Relaxed point defects in WSe2 (P63/mmc)

Each is one defect in a periodic cell, named by the atoms that it adds and removes. Nearby atoms may have rearranged, and its site needn't be the most stable one. Unless it was free, the lattice is the bulk crystal's, which may come from another functional.

One interstitial S atom (SSe36W18, charge -2), relaxed in r2SCAN+rVV10:
55
Lattice="9.8993 0 0 4.9497 8.5731 0 0 0 13.1494" pbc="T T T"
Se 9.9 3.809 1.743
Se 8.238 6.688 1.743
Se 11.556 6.686 1.746
Se 1.687 0.987 1.792
Se 4.953 0.992 1.776
Se 8.218 0.981 1.79
Se 3.322 3.819 1.778
Se 6.583 3.815 1.779
Se 4.947 6.651 1.788
W 9.898 1.909 3.43
W 8.245 4.769 3.408
W 11.545 4.765 3.407
W 6.589 7.634 3.429
W 9.891 7.638 3.405
W 13.196 7.628 3.43
W 3.311 1.927 3.479
W 6.582 1.93 3.482
W 4.952 4.751 3.487
Se 4.95 0.946 5.114
Se 1.646 0.962 5.1
Se 8.255 0.962 5.097
Se 3.28 3.836 5.114
Se 6.626 3.835 5.116
Se 9.9 3.832 5.071
Se 4.95 6.688 5.099
Se 8.258 6.677 5.066
Se 11.531 6.673 5.066
Se 9.898 1.886 8.045
Se 8.224 4.738 8.028
Se 11.568 4.737 8.029
Se 6.594 7.611 8.046
Se 9.898 7.627 8.028
Se 13.202 7.611 8.041
Se 3.316 1.9 8.077
Se 6.591 1.896 8.077
Se 4.949 4.741 8.072
W 1.653 0.945 9.714
W 4.958 0.936 9.737
W 8.258 0.939 9.714
W 3.303 3.808 9.736
W 6.604 3.805 9.735
W 9.897 3.822 9.658
W 8.267 6.644 9.661
W 11.537 6.647 9.662
W 4.95 6.665 9.712
Se 3.293 1.887 11.397
Se 6.61 1.885 11.4
Se 9.901 1.924 11.354
Se 4.948 4.765 11.399
Se 8.266 4.759 11.364
Se 11.527 4.756 11.365
Se 6.63 7.592 11.353
Se 9.897 7.582 11.367
Se 13.161 7.585 11.351
S 4.946 8.567 13.147

One interstitial S atom (SSe36W18), loosely relaxed in r2SCAN+rVV10:
55
Lattice="9.8993 0 0 4.9497 8.5731 0 0 0 13.1494" pbc="T T T"
Se 1.676 0.901 1.474
Se 4.942 0.909 1.52
Se 8.217 0.898 1.474
Se 3.323 3.767 1.491
Se 6.572 3.762 1.49
Se 9.895 3.785 1.477
Se 4.949 6.617 1.508
Se 11.538 6.648 1.482
Se 8.255 6.651 1.479
W 9.892 1.815 3.093
W 11.59 4.746 3.117
W 8.192 4.752 3.116
W 6.611 7.57 3.144
W 13.18 7.567 3.145
W 3.288 1.869 3.163
W 6.593 1.863 3.162
W 4.946 4.708 3.176
W 9.892 7.566 3.174
Se 9.894 3.804 4.619
Se 1.642 0.889 4.784
Se 4.945 0.914 4.834
Se 8.25 0.889 4.782
Se 3.288 3.776 4.837
Se 6.609 3.769 4.837
Se 4.95 6.635 4.82
Se 8.238 6.625 4.83
Se 11.555 6.623 4.829
Se 9.902 2.584 6.773
Se 3.264 1.907 8.358
Se 6.631 1.901 8.358
Se 4.954 4.77 8.355
Se 8.292 4.765 8.401
Se 11.512 4.769 8.404
Se 6.599 7.648 8.36
Se 9.896 7.621 8.368
Se 13.204 7.652 8.361
S 9.904 1.916 8.822
W 4.95 0.982 10.01
W 3.295 3.819 10.02
W 6.621 3.813 10.02
W 4.956 6.696 10.016
W 8.229 6.679 10.038
W 11.573 6.685 10.036
W 1.696 0.931 10.1
W 8.214 0.936 10.097
W 9.904 3.874 10.152
Se 3.33 1.927 11.704
Se 6.568 1.919 11.702
Se 4.956 4.77 11.659
Se 8.205 4.793 11.733
Se 11.598 4.797 11.73
Se 6.594 7.596 11.718
Se 9.898 7.638 11.668
Se 13.208 7.598 11.715
Se 9.9 1.894 11.771

One interstitial S atom (SSe36W18, charge +2), loosely relaxed in r2SCAN+rVV10:
55
Lattice="9.8993 0 0 4.9497 8.5731 0 0 0 13.1494" pbc="T T T"
Se 1.61 0.94 1.643
Se 4.911 0.941 1.635
Se 8.218 0.941 1.64
Se 3.262 3.801 1.637
Se 6.564 3.799 1.637
Se 9.864 3.793 1.641
Se 8.212 6.649 1.633
Se 4.91 6.651 1.635
Se 11.514 6.651 1.637
W 3.262 1.895 3.299
W 6.556 1.886 3.295
W 9.857 1.888 3.307
W 4.908 4.743 3.301
W 8.207 4.745 3.298
W 11.508 4.744 3.301
W 6.555 7.586 3.294
W 9.858 7.601 3.294
W 13.159 7.598 3.296
Se 1.62 0.918 4.934
Se 4.915 0.937 4.953
Se 8.205 0.928 4.955
Se 3.266 3.801 4.962
Se 6.563 3.795 4.96
Se 9.859 3.808 4.96
Se 4.911 6.648 4.961
Se 8.217 6.653 4.956
Se 11.51 6.657 4.958
Se 10.891 2.068 7.768
S 8.808 2.25 8.026
Se 4.914 4.831 8.217
Se 8.134 4.919 8.184
Se 11.582 4.896 8.187
Se 6.591 7.596 8.209
Se 13.142 7.65 8.219
Se 3.513 1.94 8.256
Se 6.325 1.908 8.257
Se 9.863 7.634 8.278
W 9.857 3.847 9.707
W 1.77 0.927 9.846
W 8.078 0.962 9.872
W 3.31 3.866 9.9
W 6.523 3.85 9.898
W 4.92 6.739 9.884
W 8.212 6.706 9.93
W 11.525 6.704 9.922
W 4.918 0.918 10.024
Se 9.88 1.903 11.349
Se 8.25 4.726 11.504
Se 11.476 4.726 11.503
Se 3.258 1.951 11.61
Se 6.558 1.959 11.624
Se 4.919 4.838 11.566
Se 6.561 7.653 11.586
Se 13.168 7.655 11.58
Se 9.871 7.562 11.651

One interstitial S atom (SSe36W18, charge -1, atomic moments summing to 0.8 μB), relaxed in r2SCAN+rVV10:
55
Lattice="9.8993 0 0 4.9497 8.5731 0 0 0 13.1494" pbc="T T T"
Se 9.915 3.913 1.736
Se 8.259 6.79 1.73
Se 11.568 6.788 1.731
Se 1.723 1.118 1.803
Se 4.969 1.089 1.769
Se 8.216 1.115 1.797
Se 3.335 3.919 1.757
Se 6.601 3.918 1.754
Se 4.963 6.803 1.762
W 9.914 2.017 3.426
W 4.969 4.866 3.44
W 8.255 4.873 3.392
W 11.565 4.869 3.392
W 9.908 7.73 3.396
W 13.197 7.749 3.41
W 6.621 7.751 3.411
W 3.339 2.037 3.468
W 6.588 2.041 3.469
Se 4.968 1.038 5.106
Se 1.671 1.071 5.091
Se 8.264 1.072 5.088
Se 6.623 3.95 5.094
Se 9.915 3.937 5.056
Se 3.311 3.952 5.092
Se 4.965 6.799 5.06
Se 8.27 6.776 5.053
Se 11.554 6.772 5.052
Se 8.226 4.623 8.049
Se 9.881 7.535 8.037
Se 3.295 1.801 8.09
Se 6.578 1.797 8.09
Se 9.883 1.773 8.083
Se 4.934 4.636 8.087
Se 11.538 4.621 8.051
Se 6.585 7.501 8.055
Se 13.178 7.502 8.052
W 1.651 0.824 9.732
W 4.941 0.843 9.747
W 8.227 0.822 9.731
W 9.879 3.708 9.703
W 8.26 6.532 9.674
W 11.509 6.536 9.675
W 4.935 6.556 9.717
W 3.283 3.704 9.751
W 6.594 3.7 9.75
Se 6.633 7.458 11.346
Se 13.125 7.455 11.34
Se 3.28 1.785 11.412
Se 6.589 1.783 11.413
Se 9.886 1.769 11.381
Se 4.933 4.66 11.407
Se 8.247 4.655 11.389
Se 11.514 4.654 11.386
Se 9.879 7.484 11.374
S 0 0.001 13.145

One interstitial S atom (SSe36W18, charge +1, atomic moments summing to 0.8 μB), loosely relaxed in r2SCAN+rVV10:
55
Lattice="9.8993 0 0 4.9497 8.5731 0 0 0 13.1494" pbc="T T T"
Se 1.663 0.925 1.495
Se 4.945 0.925 1.531
Se 8.233 0.923 1.5
Se 3.323 3.784 1.498
Se 6.577 3.78 1.497
Se 9.898 3.806 1.501
Se 4.949 6.635 1.515
Se 8.252 6.669 1.492
Se 11.543 6.666 1.492
W 9.896 1.853 3.135
W 8.191 4.774 3.134
W 11.595 4.769 3.133
W 3.289 1.889 3.174
W 6.592 1.887 3.174
W 4.947 4.724 3.184
W 6.606 7.587 3.16
W 9.894 7.582 3.184
W 13.188 7.581 3.161
Se 9.895 3.866 4.66
Se 1.66 0.901 4.797
Se 4.946 0.931 4.841
Se 8.234 0.902 4.795
Se 3.296 3.795 4.845
Se 6.603 3.791 4.846
Se 4.952 6.645 4.834
Se 8.237 6.649 4.842
Se 11.557 6.644 4.841
Se 9.886 2.467 6.758
Se 4.953 4.756 8.348
Se 6.598 7.632 8.346
Se 9.896 7.611 8.349
Se 13.202 7.636 8.349
Se 3.273 1.893 8.351
Se 6.62 1.887 8.354
Se 8.266 4.756 8.369
Se 11.532 4.755 8.369
S 9.904 1.855 8.829
W 4.948 0.964 10.002
W 3.294 3.804 10.008
W 6.619 3.798 10.01
W 4.955 6.685 10.007
W 8.233 6.666 10.015
W 11.568 6.668 10.013
W 1.714 0.909 10.091
W 8.196 0.916 10.089
W 9.904 3.855 10.102
Se 3.333 1.918 11.703
Se 6.564 1.908 11.702
Se 9.9 1.886 11.749
Se 4.954 4.759 11.65
Se 8.222 4.774 11.706
Se 11.579 4.777 11.704
Se 6.602 7.577 11.71
Se 9.898 7.619 11.656
Se 13.196 7.581 11.705

One interstitial S atom (SSe36W18, charge +1, atomic moments summing to 0.8 μB), loosely relaxed in HSE06:
55
Lattice="9.8993 0 0 4.9497 8.5731 0 0 0 13.1494" pbc="T T T"
Se 1.659 0.93 1.521
Se 8.236 0.927 1.525
Se 3.323 3.785 1.52
Se 6.578 3.781 1.52
Se 9.898 3.805 1.524
Se 4.95 6.636 1.536
Se 8.251 6.67 1.511
Se 11.544 6.667 1.514
Se 4.944 0.928 1.55
W 9.894 1.859 3.146
W 8.195 4.774 3.134
W 11.59 4.767 3.134
W 3.288 1.889 3.173
W 6.591 1.887 3.173
W 4.947 4.726 3.18
W 6.605 7.589 3.157
W 9.892 7.583 3.179
W 13.186 7.584 3.159
Se 9.896 3.868 4.659
Se 1.663 0.902 4.782
Se 4.945 0.933 4.814
Se 8.23 0.902 4.782
Se 3.297 3.797 4.819
Se 6.604 3.793 4.819
Se 4.952 6.647 4.807
Se 11.557 6.646 4.814
Se 8.237 6.651 4.815
Se 9.882 2.441 6.768
Se 3.275 1.891 8.376
Se 6.619 1.886 8.379
Se 4.954 4.756 8.377
Se 8.266 4.753 8.386
Se 11.533 4.753 8.387
Se 6.599 7.63 8.372
Se 9.896 7.611 8.375
Se 13.201 7.633 8.375
S 9.905 1.859 8.83
W 4.95 0.965 10.005
W 3.294 3.803 10.01
W 6.623 3.798 10.011
W 4.957 6.687 10.01
W 8.233 6.662 10.015
W 11.569 6.664 10.013
W 1.713 0.911 10.087
W 8.199 0.918 10.085
W 9.904 3.854 10.094
Se 4.955 4.758 11.628
Se 9.898 7.618 11.633
Se 3.333 1.916 11.681
Se 6.564 1.908 11.68
Se 9.9 1.886 11.72
Se 8.224 4.774 11.685
Se 11.579 4.776 11.681
Se 6.603 7.576 11.688
Se 13.195 7.58 11.683

One interstitial S atom (SSe36W18), relaxed in HSE06:
55
Lattice="9.8993 0 0 4.9497 8.5731 0 0 0 13.1494" pbc="T T T"
Se 1.673 0.899 1.49
Se 4.941 0.907 1.536
Se 8.217 0.895 1.491
Se 3.323 3.764 1.508
Se 6.571 3.759 1.506
Se 9.894 3.78 1.492
Se 4.948 6.614 1.525
Se 8.254 6.648 1.495
Se 11.537 6.645 1.498
W 9.89 1.815 3.09
W 8.196 4.746 3.109
W 11.583 4.74 3.111
W 6.609 7.57 3.136
W 13.178 7.566 3.137
W 3.284 1.864 3.156
W 6.593 1.859 3.155
W 4.944 4.705 3.167
W 9.89 7.562 3.163
Se 9.893 3.798 4.611
Se 1.638 0.89 4.761
Se 4.944 0.911 4.799
Se 8.251 0.889 4.759
Se 3.287 3.774 4.803
Se 6.609 3.767 4.802
Se 4.949 6.633 4.786
Se 8.237 6.622 4.795
Se 11.554 6.62 4.795
Se 9.903 2.568 6.791
Se 3.265 1.91 8.39
Se 6.631 1.903 8.39
Se 4.955 4.773 8.39
Se 8.297 4.765 8.427
Se 11.509 4.769 8.431
Se 9.897 7.623 8.401
Se 6.602 7.65 8.394
Se 13.203 7.654 8.395
S 9.905 1.925 8.828
W 4.951 0.986 10.017
W 3.295 3.823 10.027
W 6.625 3.816 10.026
W 4.958 6.701 10.025
W 8.23 6.68 10.045
W 11.575 6.687 10.043
W 1.694 0.936 10.102
W 8.219 0.943 10.099
W 9.906 3.875 10.159
Se 4.957 4.773 11.642
Se 3.33 1.931 11.687
Se 6.568 1.923 11.685
Se 8.205 4.798 11.717
Se 11.6 4.802 11.715
Se 6.596 7.6 11.702
Se 9.899 7.642 11.651
Se 13.208 7.602 11.698
Se 9.901 1.896 11.752

One interstitial S atom (SSe36W18, charge -2), relaxed in HSE06:
55
Lattice="9.8993 0 0 4.9497 8.5731 0 0 0 13.1494" pbc="T T T"
Se 1.68 0.983 1.81
Se 4.952 0.991 1.808
Se 8.225 0.976 1.809
Se 3.322 3.817 1.81
Se 6.582 3.814 1.812
Se 9.899 3.807 1.775
Se 4.947 6.657 1.808
Se 8.237 6.688 1.775
Se 11.555 6.686 1.777
W 9.897 1.907 3.434
W 8.245 4.769 3.415
W 11.542 4.765 3.414
W 6.589 7.633 3.433
W 9.889 7.634 3.413
W 13.193 7.627 3.435
W 3.307 1.923 3.484
W 6.584 1.926 3.487
W 4.95 4.754 3.491
Se 8.256 6.677 5.049
Se 11.531 6.672 5.049
Se 4.95 0.944 5.095
Se 1.645 0.961 5.082
Se 8.256 0.961 5.079
Se 3.277 3.836 5.095
Se 6.626 3.835 5.097
Se 9.899 3.83 5.053
Se 4.95 6.689 5.08
Se 8.223 4.738 8.046
Se 11.57 4.737 8.047
Se 9.898 7.63 8.048
Se 3.317 1.901 8.094
Se 6.592 1.896 8.094
Se 9.899 1.884 8.063
Se 4.949 4.743 8.09
Se 6.592 7.612 8.064
Se 13.204 7.612 8.06
W 1.656 0.946 9.708
W 4.96 0.939 9.729
W 8.259 0.939 9.709
W 3.306 3.809 9.728
W 6.603 3.804 9.728
W 9.899 3.819 9.653
W 8.265 6.647 9.656
W 11.541 6.65 9.658
W 4.951 6.666 9.708
Se 9.902 1.917 11.334
Se 8.267 4.76 11.332
Se 11.527 4.757 11.333
Se 6.624 7.597 11.334
Se 9.897 7.582 11.335
Se 13.169 7.59 11.333
Se 3.294 1.888 11.366
Se 6.612 1.885 11.368
Se 4.949 4.766 11.368
S 4.947 8.569 13.147

One interstitial S atom (SSe36W18, charge +2), loosely relaxed in HSE06:
55
Lattice="9.8993 0 0 4.9497 8.5731 0 0 0 13.1494" pbc="T T T"
Se 1.609 0.939 1.667
Se 4.911 0.94 1.657
Se 8.217 0.94 1.662
Se 3.262 3.799 1.66
Se 6.563 3.798 1.659
Se 9.863 3.791 1.664
Se 8.212 6.648 1.655
Se 11.513 6.65 1.658
Se 4.91 6.65 1.657
W 3.26 1.89 3.3
W 6.555 1.885 3.295
W 9.853 1.886 3.308
W 4.906 4.743 3.3
W 8.207 4.743 3.298
W 11.508 4.742 3.301
W 6.555 7.588 3.296
W 9.856 7.6 3.294
W 13.157 7.596 3.296
Se 1.618 0.921 4.923
Se 4.915 0.936 4.932
Se 8.204 0.928 4.935
Se 3.266 3.8 4.939
Se 6.562 3.795 4.937
Se 9.861 3.806 4.94
Se 4.911 6.649 4.938
Se 8.216 6.652 4.935
Se 11.51 6.656 4.935
Se 10.887 2.076 7.804
S 8.813 2.239 8.037
Se 4.915 4.832 8.235
Se 8.135 4.918 8.202
Se 11.587 4.902 8.204
Se 6.595 7.593 8.229
Se 13.137 7.645 8.241
Se 3.512 1.94 8.278
Se 6.33 1.915 8.279
Se 9.863 7.639 8.299
W 9.861 3.849 9.697
W 1.769 0.926 9.844
W 8.081 0.963 9.867
W 3.309 3.867 9.898
W 6.526 3.855 9.895
W 4.921 6.739 9.882
W 8.215 6.702 9.928
W 11.524 6.705 9.922
W 4.92 0.922 10.024
Se 9.881 1.905 11.327
Se 8.254 4.724 11.482
Se 11.474 4.726 11.481
Se 4.919 4.841 11.543
Se 3.258 1.953 11.589
Se 6.559 1.962 11.601
Se 9.87 7.562 11.63
Se 6.562 7.652 11.563
Se 13.167 7.658 11.557

One interstitial S atom (SSe36W18, charge -1, atomic moments summing to 0.8 μB), relaxed in HSE06:
55
Lattice="9.8993 0 0 4.9497 8.5731 0 0 0 13.1494" pbc="T T T"
Se 1.719 1.118 1.821
Se 4.968 1.092 1.797
Se 8.217 1.115 1.815
Se 3.333 3.921 1.784
Se 6.599 3.92 1.782
Se 9.913 3.914 1.763
Se 4.96 6.811 1.784
Se 8.257 6.793 1.758
Se 11.566 6.79 1.758
W 9.912 2.019 3.428
W 4.966 4.871 3.441
W 8.254 4.876 3.397
W 11.561 4.872 3.397
W 9.905 7.73 3.401
W 13.193 7.75 3.414
W 6.619 7.753 3.415
W 3.334 2.039 3.471
W 6.589 2.043 3.471
Se 9.913 3.938 5.038
Se 4.963 6.803 5.042
Se 8.268 6.778 5.036
Se 11.551 6.774 5.035
Se 4.967 1.039 5.085
Se 1.668 1.072 5.072
Se 8.263 1.073 5.069
Se 3.309 3.956 5.073
Se 6.622 3.953 5.075
Se 3.297 1.799 8.107
Se 6.58 1.795 8.107
Se 9.885 1.77 8.1
Se 4.936 4.635 8.105
Se 8.227 4.62 8.068
Se 11.54 4.617 8.07
Se 6.585 7.5 8.073
Se 9.882 7.534 8.058
Se 13.18 7.501 8.071
W 1.655 0.823 9.728
W 4.944 0.843 9.742
W 8.229 0.82 9.728
W 3.288 3.701 9.745
W 6.595 3.697 9.746
W 9.882 3.702 9.702
W 8.259 6.53 9.672
W 11.514 6.534 9.672
W 4.937 6.554 9.715
Se 6.631 7.458 11.328
Se 9.881 7.481 11.346
Se 13.129 7.455 11.322
Se 3.282 1.783 11.384
Se 6.592 1.78 11.385
Se 9.888 1.762 11.359
Se 4.935 4.658 11.38
Se 8.249 4.653 11.361
Se 11.515 4.652 11.358
S 0 0.001 13.145
